Relaxed surfaces of Ga2S3 (R-3m)

Miller indices refer to the conventional cell with roughly a = 3.5 Å, c = 26.1 Å. A slab's termination, or an adsorbate's site, needn't be the most stable one. Unless it was free, the lattice is the bulk crystal's, which may come from another functional.

A (0001) slab with N added as an adsorbate (6 Ga, 1 N and 9 S atoms, net moment 1 μB), relaxed in RPBE with the first 9 atoms held:
16
Lattice="0 6.1086 0 -5.2902 3.0543 0 0 0 19.6686" pbc="T T F"
S 0 0 5.669
S -1.763 3.054 5.669
S -3.527 6.109 5.669
Ga -1.763 1.018 6.849
Ga -3.527 4.072 6.849
Ga 0 4.072 6.849
S -3.527 2.036 8.584
S 0 2.036 8.584
S -1.763 5.09 8.584
Ga -0.163 6.017 10.213
Ga -1.521 2.973 10.259
Ga -3.478 6.362 10.261
S -3.48 4.101 11.318
S -1.706 1.044 11.596
S -5.242 7.167 11.596
N -3.492 4.094 12.873

A (0001) slab (6 Ga and 9 S atoms), relaxed in RPBE with the first 9 atoms held:
15
Lattice="0 6.1086 0 -5.2902 3.0543 0 0 0 19.6686" pbc="T T F"
S 0 0 5.669
S -1.763 3.054 5.669
S -3.527 6.109 5.669
Ga -1.763 1.018 6.849
Ga -3.527 4.072 6.849
Ga 0 4.072 6.849
S -3.527 2.036 8.584
S 0 2.036 8.584
S -1.763 5.09 8.584
Ga -4.944 3.258 10.355
Ga -1.418 3.258 10.355
Ga -3.18 6.311 10.357
S -1.45 1.202 11.536
S -3.214 4.256 11.536
S -4.977 7.311 11.536

A (11-26) slab (28 Ga and 42 S atoms), relaxed in r2SCAN+rVV10 with the first 28 atoms held:
70
Lattice="9.6536 0 0 -2.5769 11.9423 0 0 0 25.3892" pbc="T T F"
S 4.082 4.005 10.819
S 2.793 9.977 10.819
Ga -0.181 2.044 10.875
Ga -1.47 8.015 10.875
Ga 5.969 0.247 11.243
Ga 4.681 6.218 11.243
S 0.418 4.256 11.299
S -0.871 10.227 11.299
S 7.077 2.569 11.877
S 5.788 8.54 11.877
S 4.082 0.881 12.455
Ga 8.184 4.891 12.51
S 2.793 6.852 12.455
Ga 6.896 10.862 12.51
S 0.418 1.132 12.934
Ga 4.681 3.093 12.879
S -0.871 7.103 12.934
Ga 3.392 9.064 12.879
S 5.788 5.415 13.512
S 4.5 11.386 13.512
Ga 8.184 1.766 14.146
S 2.793 3.727 14.091
Ga 6.896 7.737 14.146
S 1.505 9.698 14.091
Ga 3.392 5.94 14.514
Ga 2.104 11.911 14.514
S 8.783 3.978 14.57
S 7.495 9.949 14.57
S 8.676 1.016 6.37
S 6.928 7.224 6.503
S 5.088 4.176 7.244
S 4.429 10.005 7.279
S 1.076 4.452 7.361
S -0.888 10.455 7.434
Ga 0.088 2.473 7.616
Ga -1.295 8.333 7.661
Ga 7.425 0.146 7.986
Ga 5.781 6.113 8.057
S 5.426 0.906 9.03
S 8.009 3.276 9.022
Ga 5.544 3.175 9.138
S 3.791 6.893 9.075
Ga 3.945 9.082 9.147
Ga -0.088 5.031 9.161
S 0.084 7.391 9.234
S 1.59 1.61 9.342
Ga -1.482 11.35 9.368
S 5.943 11.783 10.063
S 6.845 6.099 10.194
S 4.731 7.856 15.195
S 5.634 2.172 15.326
S 2.91 0.402 16.048
Ga 3.404 2.605 16.021
Ga 7.631 4.873 16.243
S 1.839 6.564 16.155
Ga 2.011 8.924 16.228
S 7.786 7.062 16.314
Ga 6.032 10.78 16.252
S 8.727 1.106 16.359
S 3.567 10.678 16.367
Ga 5.796 7.841 17.332
Ga 6.729 1.867 17.403
Ga 3.218 5.621 17.728
Ga 1.835 11.482 17.773
S 2.811 3.5 17.955
S 0.847 9.502 18.028
S 7.147 3.95 18.11
S 6.489 9.779 18.145
S 4.649 6.731 18.886
S 5.478 0.997 19.019

A (0001) slab (6 Ga and 9 S atoms), relaxed in r2SCAN+rVV10 with the first 5 atoms held:
15
Lattice="3.5268 0 0 -1.7634 3.0543 0 0 0 37.1039" pbc="T T F"
S 0 2.036 15.723
Ga 0 0 16.857
S 1.763 1.018 18.552
Ga 0 2.036 20.247
S 0 0 21.381
S 0 0 6.97
Ga 1.763 1.018 8.104
S 0 2.036 9.799
Ga 0 0 11.494
S 1.763 1.018 12.629
S 1.763 1.018 24.475
Ga 0 2.036 25.609
S 0 0 27.304
Ga 1.763 1.018 29
S 0 2.036 30.134
